Relaxed structures: amorphous Al71Hf16Zr7Y6 oxide

A learned potential made each cell by melting and quenching, and DFT then relaxed it at 0 K.

A cell of the glass, with its volume free (Al28Hf6O63Y2Zr3), relaxed in r2SCAN+rVV10:
102
Lattice="10.5472 0 0 0 10.5472 0 0 0 10.5472" pbc="T T T"
O 0.023 5.425 0.138
Hf 8.906 6.683 0.205
O 7.571 4.945 0.281
O 3.032 5.343 0.301
Al 10.427 9.272 0.476
O 9.823 0.361 0.715
O 4.87 0.459 0.692
O 7 2.38 0.805
Hf 2.888 10.257 0.849
Al 5.261 2.193 0.923
O 3.811 8.453 0.883
O 10.35 2.786 1.174
Zr 7.815 0.528 1.45
O 10.35 7.856 1.47
Al 0.353 4.38 1.567
O 7.57 6.846 1.716
O 4.76 6.251 1.866
O 1.331 0.055 2.128
Al 3.155 5.314 2.135
O 7.863 9.339 2.135
O 5.182 3.437 2.241
O 1.944 3.982 2.183
Al 0.053 1.401 2.261
Hf 6.597 5.143 2.323
O 2.373 6.94 2.525
Al 3.958 7.92 2.707
Al 0.665 7.223 2.841
O 10.467 5.57 2.855
O 3.586 9.978 2.92
O 8.991 1.272 2.956
O 6.099 0.956 3.055
Al 7.33 7.963 3.132
O 5.632 8.564 3.143
O 8.073 4.395 3.329
Al 2.293 0.545 3.656
O 1.076 1.926 3.668
Al 5.261 2.416 3.706
Al 5.203 10.134 3.721
Al 2.293 3.273 3.808
O 3.561 1.933 3.89
O 3.465 4.772 3.869
Al 9.106 5.618 4.022
O 6.376 6.356 4.026
O 8.818 7.383 3.994
O 0.667 8.27 4.269
O 3.728 7.704 4.63
Y 8.379 1.311 4.947
O 7.759 9.543 4.917
Al 9.518 8.76 4.991
O 6.302 2.656 5.064
O 2.328 10.199 5.147
Al 5.25 6.93 5.253
Al 2.867 5.338 5.436
Al 2.123 8.324 5.372
O 10.069 10.413 5.449
O 1.793 3.876 5.452
O 5.162 10.225 5.534
O 9.812 5.221 5.561
O 1.744 6.602 5.969
O 4.496 5.585 6.149
Al 0.204 3.853 6.232
O 9.984 2.305 6.307
Al 6.699 9.531 6.322
O 9.657 7.864 6.53
O 6.019 7.827 6.606
Al 5.952 2.282 6.709
Al 0.12 6.405 6.745
Zr 3.474 0.087 6.812
Al 0.233 0.75 6.765
O 7.079 0.9 6.991
O 4.269 1.993 7.093
O 2.247 8.944 7.14
O 1.788 1.234 7.577
O 6.244 3.717 7.689
O 0.437 4.872 7.651
Al 4.904 4.909 7.699
O 7.665 9.178 7.838
O 9.875 0.115 8.195
O 3.299 4.438 8.192
Al 9.216 8.224 8.222
Al 6.602 7.491 8.333
Al 8.111 0.444 8.443
O 0.411 7.249 8.484
O 4.284 10.299 8.647
O 8.195 6.757 8.745
Al 1.787 8.353 8.696
O 5.578 6.029 8.838
Hf 3.165 2.491 8.851
O 8.542 2.244 9
O 2.918 7.097 9.067
Hf 1.621 5.382 9.263
O 1.46 3.402 9.459
Zr 7.103 3.447 9.627
Y 0.115 1.786 9.719
O 5.819 8.299 9.725
O 7.145 0.186 9.904
O 4.942 2.905 9.891
Al 5.542 10.028 9.853
O 9.229 8.588 9.961
O 1.44 9.363 10.121
O 2.467 1.356 10.392
Hf 4.401 6.836 10.377

A cell of the glass, with its volume free (Al27Hf6O61Y3Zr2), relaxed in r2SCAN+rVV10:
99
Lattice="10.307 0 0 0 10.307 0 0 0 10.307" pbc="T T T"
O 4.022 5.83 0.13
Al 7.979 4.006 0.362
O 9.298 7.5 0.537
O 5.466 8.559 0.517
O 7.993 2.215 0.595
O 1.94 7.043 0.723
O 5.668 1.079 0.831
O 9.999 3.792 0.836
Y 6.311 6.486 0.916
O 4.113 3.196 1.107
O 2.611 0.935 1.234
Hf 0.268 5.916 1.216
Al 2.379 3.004 1.269
O 0.167 10.202 1.415
O 8.095 5.255 1.631
O 2.047 4.721 1.681
Al 5.776 9.807 1.669
Al 3.156 6.152 1.75
Hf 9.094 8.821 2.091
Al 7.55 1.578 2.151
Al 4.757 1.937 2.258
O 7.455 10.146 2.296
O 4.761 6.414 2.426
Al 10.11 3.249 2.474
O 1.27 2.401 2.565
O 4.744 0.157 2.933
Hf 1.523 0.393 2.94
O 0.022 7.325 2.905
O 7.49 7.698 2.932
O 6.354 2.527 2.962
O 8.92 2.164 3.177
O 10.265 4.823 3.21
O 2.542 8.985 3.307
O 4.062 2.739 3.724
O 2.63 6.235 3.717
Y 8.181 5.603 3.881
O 10.218 9.661 3.975
Al 4.636 6.268 4.163
O 5.986 4.982 4.284
Al 1.37 5.092 4.28
Al 3.897 9.805 4.415
Al 5.625 3.243 4.505
Zr 1.244 7.986 4.531
O 5.157 8.086 4.508
O 2.581 0.848 4.604
Al 6.965 8.307 4.57
Al 8.526 2.339 4.88
O 1.661 3.54 4.981
O 7.78 9.825 5.084
Al 3.133 2.451 5.229
O 8.741 3.996 5.363
O 0.702 6.166 5.55
O 7.767 7.006 5.463
O 6.928 2.163 5.621
O 4.933 0.175 5.733
O 9.812 1.527 5.829
O 3.004 8.686 5.8
Al 9.482 9.974 5.806
O 4.174 6.237 5.926
O 4.542 3.396 6.031
Al 0.727 2.803 6.304
Al 4.544 7.933 6.345
O 0.556 8.95 6.31
Hf 6.599 0.254 6.705
O 6.209 8.372 6.832
O 2.267 2.16 6.875
Al 4.573 4.899 6.963
Al 7.279 6.893 7.208
Y 7.688 3.762 7.326
O 6.285 5.37 7.321
Al 0.356 5.897 7.334
O 0.295 4.051 7.444
O 8.583 9.84 7.449
O 9.079 6.679 7.712
Hf 2.133 8.897 7.686
O 1.718 6.93 7.95
O 4.026 8.056 8.157
O 7.201 1.775 8.383
Al 2.981 2.128 8.437
O 3.527 4.76 8.385
O 5.632 10.216 8.548
O 2.694 0.354 8.692
O 4.603 2.567 8.903
O 6.988 7.487 9
Zr 9.037 8.428 8.973
Al 5.518 8.549 9.026
O 10.096 1.733 9.146
O 8.728 4.109 9.101
O 0.649 9.179 9.113
Al 0.174 3.636 9.314
Al 5.746 1.39 9.429
Al 2.509 6.084 9.375
Al 8.479 1.194 9.497
O 0.838 5.316 9.547
O 1.891 2.746 9.778
Al 4.58 4.161 9.926
Hf 1.207 0.57 10.093
O 8.306 9.887 10.138
O 6.301 4.426 10.191

A cell of the glass, with its volume free (Al26Hf6O60Y2Zr3), relaxed in r2SCAN+rVV10:
97
Lattice="10.2878 0 0 0 10.2878 0 0 0 10.2878" pbc="T T T"
Al 5.113 3.007 0.039
O 8.114 6.852 0.239
O 9.522 9.812 0.244
O 9.432 4.133 0.458
O 4.058 9.803 0.477
Al 8.11 2.975 0.621
O 0.564 6.156 0.785
Al 4.31 8.112 0.875
O 7.627 1.258 0.954
Al 1.123 7.834 1.132
O 2.493 1.506 1.163
Hf 2.728 5.4 1.206
O 1.561 3.73 1.26
O 2.805 7.481 1.481
O 10.283 1.715 1.613
O 4.965 2.448 1.688
Al 4.023 0.77 1.777
Al 0.128 4.727 1.935
Al 8.133 7.007 2.051
Zr 9.4 10.267 2.248
O 5.684 0.204 2.275
O 7.433 3.379 2.31
O 5.273 7.809 2.286
O 4.374 5.148 2.359
O 7.915 8.725 2.442
O 0.513 8.747 2.516
Al 6.755 1.636 2.564
O 9.211 5.777 2.707
Hf 1.616 2.197 3.008
Al 6.261 9.058 3.027
O 1.625 5.499 3.062
Al 4.809 3.491 3.25
O 7.02 6.429 3.29
O 3.201 0.691 3.371
Al 5.298 6.305 3.365
O 8.149 0.953 3.5
O 10.258 3.632 3.48
O 3.151 3.274 3.868
Hf 7.854 4.623 3.949
O 0.346 0.817 4.118
O 5.661 2.008 4.078
O 5.698 4.635 4.342
Al 0.444 5.201 4.477
O 5.553 9.425 4.611
Al 4.406 0.579 4.678
O 4.446 6.985 4.778
Y 1.073 8.888 4.809
Al 9.14 1.614 4.976
O 7.969 2.997 5.139
Y 3.198 5.221 5.229
O 9.119 5.497 5.346
O 1.018 6.792 5.25
O 3.091 9.713 5.644
Al 6.599 1.99 5.739
O 1.368 4.232 5.705
O 9.297 8.452 5.739
O 7.863 0.704 6.023
Zr 4.652 8.432 6.206
O 5.054 1.141 6.254
Al 9.736 6.799 6.424
O 10.165 2.112 6.477
Al 8.105 9.381 6.637
Al 1.472 2.969 6.853
O 2.722 1.759 7.009
O 6.562 8.486 7.036
O 6.214 3.033 7.188
O 3.792 4.107 7.184
O 3.35 6.971 7.181
Al 2.466 0.027 7.434
Al 4.437 2.399 7.361
O 1.258 8.951 7.356
O 0.575 6.244 7.806
Al 9.51 2.818 7.942
O 8.6 6.968 7.973
O 3.962 9.533 8.034
O 8.682 4.339 8.116
Al 6.963 4.203 8.207
O 6.217 5.78 8.162
O 8.834 9.716 8.223
Al 1.855 7.381 8.257
O 0.867 3.346 8.518
Zr 4.185 5.62 8.548
O 1.373 0.613 8.927
Hf 6.948 7.635 8.932
Al 0.195 9.546 8.914
O 4.706 1.758 9.109
O 8.982 1.913 9.331
Al 4.904 10.27 9.292
Hf 9.626 5.79 9.363
O 2.589 6.245 9.519
O 6.575 9.703 9.484
Al 8.131 0.325 9.73
O 1.026 8.214 9.695
O 5.079 7.326 9.781
O 6.722 3.572 9.88
O 3.999 4.303 10.117
Hf 1.003 2.137 10.234

A cell of the glass, with its volume free (Al26Hf6O60Y2Zr3), relaxed in r2SCAN+rVV10:
97
Lattice="10.3473 0 0 0 10.3473 0 0 0 10.3473" pbc="T T T"
O 3.099 0.12 0.033
Al 0.674 7.564 0.004
O 5.318 9.494 0.071
O 6.744 5.622 0.423
O 8.333 9.58 0.396
O 3.841 4.599 0.524
Al 1.467 0.378 0.709
O 9.267 4.587 0.681
O 1.811 2.365 0.807
O 1.397 6.207 0.844
O 1.013 8.958 1.049
O 4.862 1.951 1.084
Al 4.516 0.267 1.194
O 4.313 7.03 1.181
O 9.659 2.042 1.602
Al 0.178 5.31 1.714
O 7.12 3.168 1.983
Hf 7.571 5.12 2.128
Al 8.236 9.109 2.121
Hf 3.133 5.689 2.164
O 6.943 7.901 2.189
Al 5.204 8.053 2.258
Al 5.293 3.042 2.423
O 1.787 0.57 2.501
Al 8.198 1.841 2.487
Al 1.889 2.433 2.592
O 1.431 4.418 2.585
O 9.293 6.102 2.623
O 4.737 9.693 2.646
O 5.262 4.863 2.78
O 7.59 0.224 2.871
O 2.153 7.395 3.141
O 3.552 2.775 3.212
O 9.562 8.527 3.19
Hf 1.139 9.169 3.24
O 4.755 7.328 3.887
O 5.879 2.356 4.01
O 7.344 5.616 4.121
O 8.569 2.336 4.191
O 1.084 2.685 4.172
O 3.072 5.372 4.328
Al 5.598 5.783 4.28
Al 1.409 4.456 4.545
Zr 9.098 6.86 4.612
Y 6.108 9.746 4.599
O 0.115 0.121 4.719
Al 3.048 7.313 4.716
Al 10.103 1.821 4.802
Al 4.251 2.241 4.758
O 10.331 5.386 4.91
O 4.301 0.581 5.147
O 2.365 9.006 5.09
Al 7.141 2.377 5.208
O 7.409 8.023 5.366
O 4.538 3.387 6.047
O 5.363 5.72 6.025
O 0.037 7.91 6.045
O 6.836 0.93 6.147
O 2.001 4.023 6.203
Al 3.536 4.93 6.356
O 2.907 6.641 6.382
O 5.035 8.675 6.398
O 10.07 2.304 6.514
O 7.376 3.497 6.539
Hf 0.832 9.77 6.453
Al 3.655 10.045 6.488
O 2.129 1.043 6.595
Hf 6.419 7.272 6.941
Al 1.447 2.603 7.031
Al 5.722 3.942 7.362
O 8.441 6.676 7.38
Al 8.788 3.048 7.51
O 2.529 9.19 7.691
Al 6.163 0.965 7.817
Al 2.581 7.436 7.847
Al 9.827 7.67 7.798
O 9.791 9.472 7.947
O 4.54 0.266 8.003
O 4.035 4.738 8.168
O 6.442 5.291 8.286
O 5.682 2.543 8.459
O 9.41 4.301 8.526
O 1.062 7.241 8.615
O 7.277 10.193 8.582
O 1.543 2.906 8.726
O 8.738 1.918 8.867
O 3.872 7.59 9.012
O 6.554 7.561 9.03
Al 9.009 0.159 9.215
Al 3.922 9.422 9.165
Hf 8.217 5.722 9.286
Y 3.592 2.775 9.636
Zr 4.94 5.955 9.735
O 9.345 7.296 9.787
Al 6.892 9.053 9.845
O 0.242 0.693 9.868
Zr 10.262 2.77 10.092

A cell of the glass, with its volume free (Al27Hf6O61Y3Zr2), relaxed in r2SCAN+rVV10:
99
Lattice="10.2318 0 0 0 10.2318 0 0 0 10.2318" pbc="T T T"
O 8.942 8.378 0.029
Y 5.018 6.54 0.247
Hf 2.368 0.225 0.425
Al 7.944 4.3 0.35
Al 6.409 1.883 0.562
O 1.825 2.148 0.727
O 6.677 0.128 0.754
O 4.801 2.616 0.751
Al 9.442 6.931 0.81
O 2.988 7.202 0.794
O 2.756 4.352 1.325
O 8.227 5.735 1.396
O 6.532 7.871 1.368
O 7.474 3.021 1.501
Al 9.735 0.617 1.619
O 3.795 9.998 1.613
O 0.995 9.953 1.884
O 5.471 5.442 2.041
Al 1.404 3.207 2.087
Hf 1.871 6.105 2.116
O 10.104 2.169 2.357
O 0.01 7.246 2.36
Al 6.94 6.165 2.635
Hf 6.609 9.424 2.64
O 8.512 10.154 2.625
O 0.452 4.632 2.651
Y 4.414 3.685 2.8
O 5.471 0.908 3.338
Hf 8.841 3.521 3.258
O 2.382 7.758 3.288
Al 1.285 9.081 3.379
Al 4.005 10.092 3.358
O 2.365 2.744 3.521
O 3.088 5.462 3.641
O 7.568 7.518 3.659
O 4.889 8.552 3.753
O 7.404 4.858 3.875
Al 9.342 7.406 3.888
O 2.415 0.056 4.094
Al 3.809 7.067 4.236
O 7.943 1.935 4.299
O 10.017 8.962 4.326
Al 8.841 0.148 4.388
Al 1.632 1.564 4.585
O 7.151 9.679 4.781
O 9.91 3.622 4.936
O 5.399 6.278 4.88
Al 6.269 1.319 5.01
O 5.348 3.222 4.985
O 0.003 1.07 5.07
O 9.934 6.416 5.147
Al 6.455 7.913 5.339
Al 6.392 4.73 5.401
Y 1.43 4.956 5.354
O 2.746 7.053 5.729
O 4.685 0.923 5.88
O 2.302 2.081 6.147
Zr 9.029 2.409 6.329
Al 4.058 2.736 6.266
O 3.371 4.474 6.315
O 7.701 7.232 6.47
O 5.09 8.187 6.489
O 7.281 1.244 6.577
O 7.474 3.772 6.569
Al 9.484 6.933 6.821
O 2.593 9.571 6.872
Al 1.776 7.932 6.987
Al 4.412 9.73 6.978
O 5.946 5.37 7.147
Hf 4.085 6.158 7.128
Al 1.805 0.818 7.295
O 0.941 6.092 7.304
O 0.062 8.456 7.382
O 9.988 3.565 7.632
O 0.075 0.937 7.724
O 4.749 2.922 7.92
Al 6.744 0.703 8.147
Al 6.387 3.673 8.072
Al 7.192 6.356 8.052
O 8.911 6.072 8.326
O 2.947 7.444 8.287
O 5.183 0.004 8.445
O 7.934 9.752 8.581
Al 0.198 5.109 8.69
O 2.458 1.427 8.822
Al 9.721 9.539 8.862
O 1.669 4.043 9.036
O 4.081 5.221 9.03
O 6.991 2.222 9.107
O 6.367 7.522 9.062
Zr 0.38 2.415 9.253
O 6.813 4.85 9.378
Hf 3.447 3.389 9.582
O 1.311 9.108 9.559
Al 1.932 7.461 9.682
Al 7.199 8.827 9.976
O 9.747 0.758 10.14
O 9.563 3.965 10.071
O 0.652 6.321 10.168

A cell of the glass, with its volume free (Al28Hf6O63Y2Zr3), relaxed in r2SCAN+rVV10:
102
Lattice="10.3383 0 0 0 10.3383 0 0 0 10.3383" pbc="T T T"
O 6.367 7.31 0.009
Al 0.877 0.486 0.275
Y 5.08 9.775 0.33
Al 3.93 3.985 0.644
O 7.024 4.501 0.631
Al 7.888 0.498 0.658
O 4.312 5.739 0.79
Al 6.619 2.848 1.015
O 2.208 3.943 0.96
Al 9.616 6.468 1.145
O 0.103 7.986 1.123
Al 6.824 6.16 1.328
O 0.01 4.937 1.357
O 5.007 2.976 1.703
O 3.985 8.236 1.714
O 7.932 2.008 1.787
O 3.981 0.483 1.876
O 6.892 9.983 1.914
O 1.083 0.37 1.979
O 8.321 6.444 2.319
Al 4.086 6.601 2.484
Hf 1.418 4.51 2.823
O 5.872 6.407 2.769
O 0.192 2.818 2.883
Al 4.413 1.813 2.979
Y 0.655 8.805 3.089
Al 3.958 9.401 3.08
Al 1.352 1.544 3.224
O 1.572 6.577 3.167
Al 8.868 2.336 3.271
O 3.568 5.071 3.307
O 2.809 2.535 3.422
O 7.657 3.814 3.619
O 8.878 0.493 3.737
Al 7.12 10.311 3.699
Al 8.371 5.436 3.783
O 5.075 0.226 4.004
O 2.503 9.593 4.046
O 4.38 7.806 4.092
O 10.009 5.255 4.31
Al 6.139 7.275 4.307
O 5.122 2.647 4.53
O 6.946 8.809 4.593
O 0.839 0.893 4.751
Al 1.125 6.321 4.944
Hf 3.689 4.013 5.009
O 1.642 4.288 5.027
O 7.448 6.276 4.988
O 0.362 7.937 5.045
O 9.111 2.656 5.146
O 7.051 1.136 5.229
Hf 7.012 3.152 5.512
Al 2.113 0.008 5.649
Al 3.953 7.751 5.812
Hf 9.509 0.804 5.949
O 2.8 6.441 5.868
Zr 5.018 0.796 6.063
O 3.07 1.512 6.148
O 5.601 4.667 6.079
O 5.638 7.373 6.229
Zr 10.208 4.041 6.259
Al 7.063 8.65 6.427
O 8.706 9.355 6.385
O 3.492 9.326 6.503
O 8.254 4.498 6.602
Al 6.938 5.867 6.734
O 0.404 6.026 6.761
O 0.834 9.983 6.879
O 3.406 3.96 7.028
Hf 10.221 8.158 7.013
O 0.388 2.261 7.182
O 5.864 2.302 7.292
O 6.184 9.976 7.269
O 7.721 7.348 7.563
O 8.493 1.424 7.791
Al 5.028 4.196 7.924
Hf 2.273 5.841 7.878
O 1.791 7.889 8.015
Zr 2.647 2.311 8.15
Al 6.925 0.875 8.383
O 6.623 4.96 8.39
O 4.225 5.877 8.399
Al 2.917 9.314 8.415
O 1.463 4.124 8.499
O 3.656 0.611 8.649
Al 9.833 2.02 8.867
O 9.671 8.346 8.96
O 4.177 8.385 9.235
O 4.191 3.354 9.348
Al 7.916 7.929 9.29
O 9.427 3.711 9.411
Al 7.994 4.75 9.47
O 1.217 1.885 9.6
O 7.314 9.659 9.59
O 1.284 6.21 9.753
Al 4.734 6.836 9.769
Al 0.865 7.964 9.801
O 1.75 9.501 9.871
O 6.617 1.601 10.039
O 8.603 6.331 10.026
Al 0.824 4.447 10.154
O 9.49 0.78 10.257
